Relaxed point defects in TlInTe2 (I4/mcm)

Each is one defect in a periodic cell, named by the atoms that it adds and removes. Nearby atoms may have rearranged, and its site needn't be the most stable one. Unless it was free, the lattice is the bulk crystal's, which may come from another functional.

Tl in place of one Te atom (In12Te23Tl13, charge -1), relaxed in r2SCAN:
48
Lattice="-8.6576 8.6576 0 8.6576 8.6576 0 4.3288 4.3288 -10.9173" pbc="T T T"
Te 9.984 11.402 -10.909
Te 2.788 15.836 -10.909
In 4.731 8.821 -9.225
Tl 4.184 4.595 -9.14
Tl 0.35 8.577 -9.144
In -0.07 12.883 -9.109
In 8.553 13.024 -9.072
In 4.388 17.416 -9.135
Tl 4.189 13.245 -9.005
Tl -0.108 17.101 -9.031
Te 2.8 10.138 -7.318
Te -1.552 11.359 -7.264
Te 1.464 14.479 -7.318
Te 5.813 15.782 -7.32
Te 2.713 18.789 -7.341
Te 1.49 5.807 -7.245
Te 5.805 6.946 -7.181
Te 7.066 11.434 -7.236
Tl 4.138 4.169 -5.539
Tl 0.043 8.575 -5.528
In 4.237 8.57 -5.521
In -0.057 12.914 -5.454
In 4.198 17.23 -5.505
Tl 8.568 8.568 -5.386
Tl 4.352 12.945 -5.374
In 8.609 12.907 -5.369
Te 5.845 10.155 -3.773
Te 1.519 2.632 -3.705
Te -1.588 5.855 -3.68
Te -2.838 10.135 -3.727
Te 2.75 7.133 -3.567
Te 1.526 11.449 -3.623
Te -1.578 14.471 -3.639
Te 2.766 15.711 -3.603
Tl -4.299 12.892 -1.998
In -4.303 8.598 -1.855
In 4.339 8.755 -1.852
Tl -0.048 8.876 -1.914
Tl 8.568 8.849 -1.768
In 0.036 13.047 -1.824
Tl 4.695 12.954 -1.789
In 0.36 4.56 -1.742
Te -1.442 2.797 -0.012
Tl 1.918 6.625 -0.002
Te -2.732 7.145 -0.003
Te -5.845 10.146 -0.043
Te 2.845 10.338 -0.023
Te 1.556 14.586 -0.047

Tl in place of one Te atom (In12Te23Tl13, charge -3), loosely relaxed in r2SCAN:
48
Lattice="-8.6576 8.6576 0 8.6576 8.6576 0 4.3288 4.3288 -10.9173" pbc="T T T"
Tl 6.441 10.694 -10.862
Te 1.517 11.459 -10.88
Te 10.275 11.546 -10.897
Te 2.806 15.782 -10.863
Tl 4.334 12.939 -9.373
Tl 0.323 8.531 -9.238
In 4.603 8.977 -9.221
Tl 4.155 4.557 -9.099
In -0.116 12.915 -9.072
In 8.491 12.966 -9.146
In 4.378 17.405 -9.128
Tl 8.439 8.594 -8.873
Te 1.476 5.783 -7.295
Te 1.488 14.449 -7.299
Te 5.811 15.768 -7.325
Te 2.778 18.857 -7.323
Te 5.75 7.038 -7.201
Te 2.702 10.174 -7.242
Te -1.618 11.411 -7.218
Te 7.086 11.392 -7.208
Tl 4.217 12.895 -5.662
Tl -0.149 8.464 -5.637
In 4.207 8.619 -5.5
In 4.237 17.261 -5.492
In -0.034 12.929 -5.437
In 8.658 12.886 -5.397
Tl -0.157 17.096 -5.421
Tl -4.399 12.885 -5.302
Te 5.869 10.197 -3.793
Te 1.543 2.695 -3.651
Te -1.572 5.854 -3.742
Te -2.803 10.149 -3.717
Te 1.544 11.447 -3.617
Te -1.588 14.471 -3.617
Te 2.786 15.757 -3.586
Te 2.787 7.151 -3.539
Tl -0.021 8.481 -2.038
Tl 4.507 12.931 -1.936
In -4.296 8.669 -1.833
In 4.438 8.743 -1.829
Tl 8.635 8.924 -1.797
In 0.005 12.969 -1.817
In 0.331 4.648 -1.708
Tl 4.377 4.485 -1.57
Te 2.888 10.382 -0.105
Te 1.547 14.561 -0.075
Te -1.467 2.876 -0.009
Te -5.824 10.211 -0.017

Tl in place of one Te atom (In12Te23Tl13, charge +2, atomic moments summing to 0.5 μB), relaxed in r2SCAN:
48
Lattice="-8.6576 8.6576 0 8.6576 8.6576 0 4.3288 4.3288 -10.9173" pbc="T T T"
Te 1.533 11.507 -10.866
Te 7.079 14.522 -10.91
Te 5.887 18.912 -10.911
Te 10.108 11.442 -10.846
Te 2.828 15.82 -10.846
Te 2.649 7.048 -10.709
In 4.42 8.707 -9.147
Tl 0.013 8.755 -9.083
In 8.595 13.026 -9.052
In 0.003 13.051 -9.065
Tl 4.325 4.397 -9.048
Tl 4.292 13.177 -8.961
Tl 0.177 17.324 -8.967
In 4.374 17.405 -9.042
Te 1.563 5.944 -7.344
Te 2.813 10.258 -7.327
Te 1.575 14.582 -7.286
Te 2.798 18.918 -7.257
Te 5.87 7.112 -7.212
Te -1.509 11.521 -7.2
Te 7.118 11.51 -7.174
Te 5.857 15.823 -7.242
In 0.074 4.477 -5.473
Tl 4.434 4.485 -5.48
In 4.189 8.61 -5.547
Tl 0.075 8.798 -5.526
Tl 8.666 8.767 -5.429
In 0.1 13.017 -5.432
Tl 4.428 13.03 -5.373
In 4.259 17.31 -5.448
Te 5.857 10.114 -3.666
Te -2.748 10.153 -3.673
Te -1.568 5.898 -3.638
Te 2.781 7.164 -3.58
Te 1.563 11.436 -3.595
Te -1.448 14.564 -3.625
Te 2.75 15.834 -3.554
Te 1.433 2.851 -3.549
In -1.07 3.469 -2.392
Tl -3.718 12.86 -1.97
In -4.303 8.694 -1.793
In 4.319 8.675 -1.761
Tl -0.075 8.794 -1.819
In 0.065 13 -1.79
Tl 4.072 13.129 -1.747
Tl -0.006 17.153 -1.705
Tl 1.967 4.796 -0.883
Te -5.87 10.247 -0.003

Tl in place of one Te atom (In12Te23Tl13, charge -2, atomic moments summing to 0.4 μB), relaxed in r2SCAN:
48
Lattice="-8.6576 8.6576 0 8.6576 8.6576 0 4.3288 4.3288 -10.9173" pbc="T T T"
Tl 6.363 10.78 -10.914
Te 1.533 11.462 -10.9
Te 10.259 11.539 -10.9
Te 2.794 15.806 -10.88
Tl 4.3 13.096 -9.296
Tl 0.321 8.551 -9.206
In 4.649 8.928 -9.221
Tl 4.191 4.611 -9.09
In -0.1 12.911 -9.088
In 8.609 12.996 -9.098
In 4.377 17.413 -9.126
Tl 8.437 8.602 -8.96
Te 2.737 10.159 -7.269
Te 7.081 11.45 -7.267
Te 1.473 14.466 -7.31
Te 5.787 15.76 -7.313
Te 2.763 18.836 -7.311
Te 1.5 5.818 -7.235
Te 5.789 7.026 -7.188
Te -1.599 11.392 -7.243
Tl -0.123 8.532 -5.627
Tl 4.197 12.872 -5.567
In 4.208 8.592 -5.509
In -0.042 12.914 -5.453
In 4.222 17.248 -5.479
Tl 4.203 4.209 -5.394
In 8.632 12.895 -5.384
Tl -0.122 17.168 -5.39
Te 5.845 10.172 -3.784
Te 1.531 2.68 -3.67
Te -1.608 5.855 -3.738
Te -2.823 10.149 -3.711
Te 1.509 11.411 -3.622
Te -1.567 14.454 -3.624
Te 2.765 15.734 -3.594
Te 2.799 7.12 -3.528
Tl -0.035 8.516 -2.038
Tl 4.618 12.933 -1.888
In -4.318 8.64 -1.841
In 4.415 8.724 -1.827
Tl 8.622 8.9 -1.76
In 0.032 12.984 -1.811
Tl 4.359 4.39 -1.707
In 0.308 4.625 -1.726
Te 1.568 14.557 -0.06
Te -1.468 2.854 -0.003
Te -5.836 10.197 -0.026
Te 2.881 10.294 -0.03

Tl in place of one In atom (In11Te24Tl13, charge -2), relaxed in r2SCAN:
48
Lattice="-8.6576 8.6576 0 8.6576 8.6576 0 4.3288 4.3288 -10.9173" pbc="T T T"
Te 10.176 11.447 -10.914
Te 1.529 11.479 -10.909
Te 5.887 18.86 -10.916
Te 2.788 15.748 -10.785
Tl 4.28 12.888 -9.168
Tl 4.526 8.617 -9.103
Tl 0.236 8.685 -9.141
In -0.052 12.976 -9.096
In 8.614 12.969 -9.107
In 4.391 17.328 -9.077
Tl 4.335 4.572 -9.038
Tl 8.572 8.607 -9.05
Te 1.53 5.858 -7.327
Te 1.53 14.518 -7.319
Te 2.806 18.858 -7.308
Te 2.68 10.336 -7.164
Te -1.522 11.434 -7.227
Te 7.126 11.442 -7.233
Te 5.863 15.771 -7.245
Te 6.044 6.871 -6.946
In 4.28 8.62 -5.586
Tl 0.09 8.766 -5.483
Tl 4.244 12.899 -5.501
In 4.283 17.294 -5.47
In 0.034 4.334 -5.438
Tl 8.567 8.579 -5.383
Tl -4.23 12.959 -5.398
In 0.056 12.973 -5.431
Te 5.835 10.181 -3.766
Te -1.539 5.868 -3.673
Te -2.804 10.194 -3.699
Te 1.5 2.8 -3.586
Te 2.792 7.171 -3.647
Te -1.531 14.472 -3.625
Te 2.781 15.79 -3.592
Te 1.504 11.445 -3.549
Tl 0.087 8.614 -1.886
In 4.377 8.687 -1.855
Tl 4.377 12.91 -1.871
In -0.055 4.355 -1.771
Tl 4.201 4.425 -1.83
In -4.302 8.683 -1.838
Tl 8.568 8.721 -1.759
In -0.063 12.978 -1.741
Te 1.647 6.061 -0.34
Te -1.673 2.677 -0.201
Te -5.857 10.218 -0.02
Te 2.814 10.198 -0.029

Tl in place of one In atom (In11Te24Tl13, charge -1, atomic moments summing to 0.6 μB), relaxed in r2SCAN:
48
Lattice="-8.6576 8.6576 0 8.6576 8.6576 0 4.3288 4.3288 -10.9173" pbc="T T T"
Te 10.177 11.448 -10.899
Te 1.528 11.467 -10.904
Te 2.786 15.772 -10.825
Tl 4.306 12.972 -9.161
Tl 0.149 8.658 -9.146
Tl 4.514 8.651 -9.097
In -0.044 12.975 -9.099
In 8.614 12.977 -9.1
In 4.388 17.333 -9.089
Tl 4.321 4.476 -9.044
Tl 0.012 17.276 -9.049
Te 1.541 5.862 -7.329
Te 1.537 14.518 -7.323
Te 5.863 15.774 -7.255
Te 2.808 18.85 -7.305
Te 2.736 10.259 -7.208
Te -1.527 11.436 -7.233
Te 7.118 11.436 -7.245
Te 5.957 6.96 -7.035
In 0.032 4.33 -5.467
In 4.272 8.629 -5.501
Tl 0.049 8.726 -5.511
Tl 4.282 12.911 -5.501
In 4.284 17.283 -5.463
Tl 8.6 8.614 -5.396
Tl -4.268 12.937 -5.396
In 0.044 12.984 -5.448
Te -1.541 5.861 -3.688
Te -2.803 10.186 -3.695
Te 5.852 10.19 -3.713
Te -1.531 14.497 -3.651
Te 1.503 2.79 -3.617
Te 2.776 7.145 -3.585
Te 1.518 11.458 -3.585
Te 2.778 15.783 -3.586
Tl 0.035 8.614 -1.879
Tl 4.362 12.958 -1.864
In -0.054 4.339 -1.816
Tl 4.243 4.395 -1.814
In -4.307 8.679 -1.826
In 4.369 8.687 -1.827
Tl 8.595 8.703 -1.754
In -0.05 12.983 -1.778
Te 1.619 5.985 -0.266
Te -1.605 2.738 -0.093
Te -5.858 10.214 -0.013
Te 2.808 10.209 -0.018
Te 1.548 14.532 -0.026

In in place of one Te atom (In13Te23Tl12, charge +1), relaxed in r2SCAN:
48
Lattice="-8.6576 8.6576 0 8.6576 8.6576 0 4.3288 4.3288 -10.9173" pbc="T T T"
Te 10.333 11.388 -10.903
Te 1.741 11.546 -10.9
Te 6.763 13.656 -10.915
Te 2.912 15.772 -10.899
Tl 0.347 8.807 -9.229
Tl 4.484 4.583 -9.077
In 0.041 12.988 -9.097
Tl 0.227 17.258 -9.134
In 4.457 17.424 -9.129
In 4.555 9.073 -8.962
In 8.683 12.663 -9.03
Tl 4.081 13.278 -8.687
Te 1.399 5.843 -7.412
Te -1.524 11.394 -7.36
Te 2.741 18.802 -7.355
Te 5.837 15.803 -7.281
Te 5.845 7.21 -7.234
Te 2.654 10.19 -7.156
Te 7.106 11.253 -7.171
Te 1.4 14.587 -7.194
Tl -0.086 8.492 -5.633
Tl 4.057 4.337 -5.548
In 8.598 12.93 -5.499
In 4.159 17.214 -5.5
In 4.192 8.586 -5.423
Tl 8.465 8.61 -5.367
In -0.131 12.898 -5.442
Tl 4.066 12.89 -5.289
Te -1.666 5.836 -3.793
Te -2.897 10.204 -3.797
Te 1.569 2.865 -3.671
Te 2.723 6.938 -3.683
Te 5.741 10.11 -3.589
Te 1.495 11.433 -3.644
Te -1.585 14.478 -3.617
Te 2.793 15.733 -3.51
Tl -0.257 8.848 -2.277
In 0.248 4.724 -1.973
In 4.373 8.347 -1.88
Tl -4.017 12.821 -1.872
In -4.238 8.652 -1.841
Tl 8.79 8.86 -1.833
In 0.085 13.049 -1.822
Tl 4.774 12.984 -1.765
Te 1.644 14.567 -0.067
Te -1.138 3.103 -0.008
In 1.198 6.607 -0.004
Te -5.772 10.183 -0.036

In in place of one Te atom (In13Te23Tl12, charge +3), relaxed in r2SCAN:
48
Lattice="-8.6576 8.6576 0 8.6576 8.6576 0 4.3288 4.3288 -10.9173" pbc="T T T"
Te 2.636 6.887 -10.862
Te 1.513 11.387 -10.903
Te -1.476 14.517 -10.915
Te 7.136 14.49 -10.902
Te 2.806 15.774 -10.888
Te 5.916 18.828 -10.903
Te 10.161 11.37 -10.846
Tl -0.171 8.566 -9.096
Tl -4.233 12.754 -9.111
In 8.624 12.929 -9.078
In 0.007 12.988 -9.063
In 4.371 17.284 -9.064
Tl 4.33 13.158 -9.006
Tl 0.099 17.173 -9.037
In 3.77 7.97 -8.624
Te 1.621 5.923 -7.42
Te 2.873 10.234 -7.29
Te 1.604 14.515 -7.306
Te 2.843 18.856 -7.292
Te 5.959 7.101 -7.176
Te -1.471 11.438 -7.198
Te 5.909 15.769 -7.242
Te 7.185 11.549 -7.095
In -4.281 8.689 -5.461
Tl 0.222 8.817 -5.538
Tl 8.858 8.866 -5.451
Tl -4.134 13.131 -5.529
In 0.219 4.461 -5.447
In 4.404 8.72 -5.432
In 0.057 13.033 -5.441
Tl 4.483 13.125 -5.396
Te -2.726 10.22 -3.652
Te 1.667 2.827 -3.639
Te -1.421 5.885 -3.572
Te 2.891 7.191 -3.615
Te 5.92 10.235 -3.57
Te 1.584 11.502 -3.586
Te -1.482 14.574 -3.639
Te 2.848 15.814 -3.613
In -0.71 3.428 -2.382
Tl 0.017 9.229 -1.958
Tl -4.115 12.977 -1.9
In -4.256 8.699 -1.817
In -0.01 13.045 -1.796
Tl 4.192 13.097 -1.808
Tl 0.153 17.076 -1.793
In 4.405 8.644 -1.741
In 0.153 6.323 -0.773

In in place of one Te atom (In13Te23Tl12, charge -1), relaxed in r2SCAN:
48
Lattice="-8.6576 8.6576 0 8.6576 8.6576 0 4.3288 4.3288 -10.9173" pbc="T T T"
Te 9.996 11.396 -10.89
Te 1.638 11.487 -10.9
Te 2.832 15.824 -10.91
Tl 4.192 4.556 -9.137
Tl 0.274 8.584 -9.132
In 4.649 8.798 -9.139
In -0.028 12.917 -9.104
In 8.514 12.986 -9.087
Tl -0.098 17.126 -9.092
In 4.42 17.401 -9.137
Tl 4.303 13.168 -8.979
Te 2.738 18.791 -7.356
Te 1.464 5.791 -7.276
Te 2.751 10.106 -7.262
Te -1.544 11.402 -7.278
Te 7.05 11.39 -7.255
Te 1.47 14.534 -7.311
Te 5.865 15.828 -7.284
Te 5.791 6.973 -7.185
Tl 4.105 4.18 -5.521
Tl 0.034 8.574 -5.464
In 4.216 8.551 -5.474
In -0.061 12.966 -5.469
In 4.221 17.27 -5.491
In 8.592 12.89 -5.416
Tl 4.314 13.002 -5.417
Tl -0.123 17.189 -5.416
Te -2.821 10.193 -3.75
Te 1.509 2.606 -3.744
Te -1.546 5.808 -3.662
Te 5.824 10.135 -3.735
Te 1.566 11.53 -3.647
Te -1.581 14.486 -3.628
Te 2.806 15.744 -3.583
Te 2.734 7.088 -3.546
In -4.226 8.63 -1.857
Tl 0.078 8.903 -1.936
Tl -4.248 12.928 -1.948
In 0.381 4.432 -1.803
In 4.318 8.704 -1.826
Tl 8.585 8.814 -1.788
Tl 4.712 12.943 -1.777
In 0.05 13.064 -1.82
Te -5.807 10.152 -0.054
Te -1.404 2.806 -0.001
In 1.331 6.54 -0.031
Te 2.875 10.349 -0.025
Te 1.57 14.607 -0.047

In in place of one Te atom (In13Te23Tl12, charge -3), loosely relaxed in r2SCAN:
48
Lattice="-8.6576 8.6576 0 8.6576 8.6576 0 4.3288 4.3288 -10.9173" pbc="T T T"
Te 10.321 11.54 -10.885
Te 2.778 15.807 -10.857
In 6.5 10.526 -10.814
Te 1.533 11.449 -10.845
Tl 0.256 8.51 -9.28
Tl 4.421 12.817 -9.342
In 8.272 12.778 -9.243
In 4.598 8.989 -9.148
In -0.123 12.907 -9.071
In 4.374 17.392 -9.117
Tl 4.116 4.546 -9.038
Tl 8.478 8.604 -8.803
Te 1.346 5.69 -7.425
Te 1.483 14.446 -7.303
Te 5.773 15.735 -7.305
Te 2.79 18.863 -7.31
Te 5.715 7.039 -7.181
Te 2.688 10.171 -7.211
Te -1.64 11.406 -7.217
Te 7.018 11.287 -7.074
Tl -0.161 8.397 -5.709
Tl 4.156 12.901 -5.676
In 4.187 8.609 -5.45
In -0.045 12.916 -5.452
In 4.225 17.249 -5.473
In 8.646 12.877 -5.413
Tl -0.143 17.039 -5.372
Tl 4.252 4.256 -5.221
Te -1.55 5.887 -3.754
Te 5.891 10.196 -3.818
Te -2.769 10.121 -3.734
Te 1.54 2.738 -3.619
Te 1.525 11.431 -3.621
Te -1.569 14.464 -3.619
Te 2.787 7.143 -3.455
Te 2.782 15.778 -3.525
Tl 0.023 8.548 -2.047
Tl 4.46 12.934 -2.013
In -4.253 8.682 -1.802
In 4.486 8.777 -1.796
In 0.007 12.964 -1.799
In 0.351 4.735 -1.745
Tl 8.698 8.908 -1.733
Tl 4.474 4.551 -1.543
Te 2.854 10.431 -0.154
Te 1.561 14.555 -0.068
Te -1.39 2.961 -0.021
Te -5.814 10.22 -0.014

In in place of one Te atom (In13Te23Tl12, charge +2, atomic moments summing to 0.5 μB), relaxed in r2SCAN:
48
Lattice="-8.6576 8.6576 0 8.6576 8.6576 0 4.3288 4.3288 -10.9173" pbc="T T T"
Te 3.05 7.335 -10.906
Te 10.331 11.378 -10.909
Te 1.68 11.528 -10.912
Te 2.909 15.781 -10.898
Tl 0.197 8.811 -9.149
In 0.023 13.002 -9.101
Tl -4.169 13.109 -9.122
Tl 0.221 17.246 -9.118
In 4.47 17.409 -9.119
In 4.437 8.85 -8.973
In 8.715 12.69 -9.035
Tl 4.094 13.311 -8.699
Te 1.434 5.856 -7.413
Te -1.504 11.405 -7.326
Te 5.871 15.785 -7.282
Te 2.766 18.802 -7.344
Te 5.881 7.167 -7.237
Te 2.706 10.206 -7.205
Te 7.102 11.28 -7.198
Te 1.436 14.58 -7.225
Tl 4.129 4.361 -5.569
Tl -0.079 8.533 -5.568
In 8.619 12.969 -5.509
In 4.195 17.211 -5.503
In 4.239 8.616 -5.422
Tl 8.491 8.661 -5.395
In -0.07 12.915 -5.437
Tl 4.147 12.844 -5.297
Te -1.641 5.867 -3.766
Te -2.881 10.221 -3.791
Te 1.566 2.881 -3.651
Te 2.768 6.951 -3.684
Te 5.782 10.156 -3.596
Te 1.531 11.42 -3.628
Te -1.552 14.492 -3.631
Te 2.805 15.731 -3.538
Tl -0.294 8.975 -2.165
In 0.071 4.549 -1.954
In 4.425 8.376 -1.896
Tl -4.031 12.858 -1.896
Tl 0.151 17.407 -1.865
In -4.259 8.678 -1.849
In 0.083 13.049 -1.83
Tl 4.565 13.081 -1.757
Te 1.644 14.562 -0.065
In 1.198 6.663 -0.025
Te 2.492 9.369 -0.017
Te -5.794 10.205 -0.035

In in place of one Te atom (In13Te23Tl12, charge -2, atomic moments summing to 0.4 μB), loosely relaxed in r2SCAN:
48
Lattice="-8.6576 8.6576 0 8.6576 8.6576 0 4.3288 4.3288 -10.9173" pbc="T T T"
In 6.312 10.641 -10.866
Te 1.541 11.468 -10.9
Te 10.307 11.543 -10.91
Te 2.801 15.8 -10.881
Tl 4.349 13.03 -9.33
Tl 0.282 8.493 -9.195
In 4.62 8.922 -9.181
In 8.412 12.794 -9.18
In -0.099 12.903 -9.087
In 4.367 17.39 -9.108
Tl 4.157 4.6 -9.028
Tl 8.406 8.6 -8.919
Te 1.403 5.724 -7.354
Te 2.738 10.139 -7.256
Te 1.463 14.459 -7.301
Te 5.784 15.739 -7.296
Te 2.75 18.828 -7.302
Te 5.769 7.032 -7.191
Te -1.604 11.386 -7.247
Te 7.015 11.369 -7.154
Tl -0.133 8.471 -5.636
Tl 4.153 12.862 -5.584
In 4.212 8.589 -5.473
In -0.053 12.906 -5.456
In 4.224 17.244 -5.478
In 8.629 12.884 -5.401
Tl 4.19 4.203 -5.317
Tl -0.077 17.156 -5.34
Te 5.866 10.171 -3.772
Te -1.573 5.868 -3.723
Te -2.813 10.153 -3.744
Te 1.536 2.727 -3.636
Te 1.507 11.406 -3.629
Te -1.558 14.465 -3.632
Te 2.781 15.755 -3.562
Te 2.803 7.114 -3.494
Tl 0.07 8.53 -1.988
Tl 4.605 12.976 -1.913
In -4.283 8.679 -1.835
In 4.435 8.731 -1.809
In 0.03 12.981 -1.816
In 0.307 4.663 -1.738
Tl 8.68 8.904 -1.705
Tl 4.417 4.512 -1.611
Te 2.881 10.325 -0.054
Te -1.436 2.896 -0.02
Te -5.825 10.205 -0.016
Te 1.561 14.537 -0.045

In in place of one Tl atom (In13Te24Tl11, charge +2), relaxed in r2SCAN:
48
Lattice="-8.6576 8.6576 0 8.6576 8.6576 0 4.3288 4.3288 -10.9173" pbc="T T T"
Te 1.551 11.469 -10.862
Te 2.881 15.818 -10.864
Te 10.489 11.836 -10.593
In 4.318 8.928 -9.179
In 3.203 5.372 -9.088
Tl -0.146 8.888 -9.107
In -0.085 12.987 -9.11
In 8.289 12.975 -9.083
Tl 4.172 13.158 -9.083
In 4.426 17.427 -9.103
Tl 0.34 17.35 -9.01
Te 5.411 6.741 -7.628
Te 7.057 11.234 -7.264
Te 1.514 14.513 -7.344
Te 5.835 15.787 -7.283
Te 2.848 18.928 -7.292
Te 1.134 5.949 -7.244
Te 2.757 10.144 -7.228
Te -1.564 11.448 -7.24
In 4.164 8.386 -5.511
Tl 4.365 12.753 -5.461
In 0.065 12.928 -5.468
In 4.296 17.294 -5.473
Tl -0.155 8.726 -5.397
In 8.595 12.683 -5.42
Tl -4.216 12.824 -5.395
Tl 0.16 17.11 -5.315
Te 5.935 9.974 -3.944
Te 1.65 2.675 -3.66
Te -1.455 5.73 -3.667
Te -2.742 10.152 -3.694
Te 1.598 11.389 -3.656
Te -1.47 14.469 -3.666
Te 2.854 15.743 -3.59
Te 2.915 6.982 -3.419
In 0.275 4.372 -1.911
In 0.077 12.944 -1.855
Tl 4.255 13.057 -1.863
Tl 0.182 8.544 -1.834
In -4.24 8.654 -1.811
In 4.55 8.706 -1.847
Tl -4.095 12.782 -1.749
Tl 0.309 17.281 -1.722
Te 2.802 10.178 -0.17
Te -1.621 3.082 -0.104
Te -5.819 10.23 -0.07
Te 1.596 14.551 -0.097
Te 1.702 5.897 -0.045

In in place of one Tl atom (In13Te24Tl11, charge +1, atomic moments summing to 0.6 μB), relaxed in r2SCAN:
48
Lattice="-8.6576 8.6576 0 8.6576 8.6576 0 4.3288 4.3288 -10.9173" pbc="T T T"
Te 2.795 7.148 -10.892
Te 1.521 11.476 -10.898
Te 2.811 15.806 -10.88
Te 10.259 11.535 -10.845
Tl -0.071 8.798 -9.094
In 4.354 8.752 -9.124
In -0.078 12.986 -9.106
In 8.505 12.969 -9.127
Tl 4.22 13.109 -9.092
In 4.378 17.39 -9.129
In 3.839 4.768 -9.027
Tl 0.091 17.314 -9.008
Te 1.446 5.878 -7.357
Te 5.753 7.012 -7.364
Te 2.779 10.181 -7.29
Te -1.573 11.445 -7.255
Te 7.103 11.392 -7.255
Te 1.52 14.515 -7.338
Te 5.828 15.797 -7.291
Te 2.812 18.902 -7.326
In 4.256 8.564 -5.49
Tl 4.358 12.836 -5.47
In 0.045 12.94 -5.482
In 8.693 12.894 -5.47
In 4.273 17.304 -5.478
Tl -0.103 8.631 -5.413
Tl -4.24 12.896 -5.44
Tl 0.01 17.224 -5.344
Te 5.891 10.124 -3.774
Te 1.59 2.744 -3.656
Te -1.496 5.8 -3.678
Te -2.766 10.185 -3.722
Te -1.487 14.485 -3.671
Te 2.825 7.071 -3.559
Te 1.56 11.413 -3.649
Te 2.816 15.77 -3.588
In 0.063 4.288 -1.86
Tl 0.122 8.577 -1.801
In -4.273 8.697 -1.836
In 4.413 8.678 -1.842
In 0.035 12.947 -1.837
Tl -4.195 12.986 -1.786
Tl 4.335 13.039 -1.832
Tl 0.177 17.285 -1.674
Te 1.577 5.858 -0.071
Te 2.794 10.203 -0.088
Te 1.578 14.538 -0.084
Te -5.851 10.224 -0.042
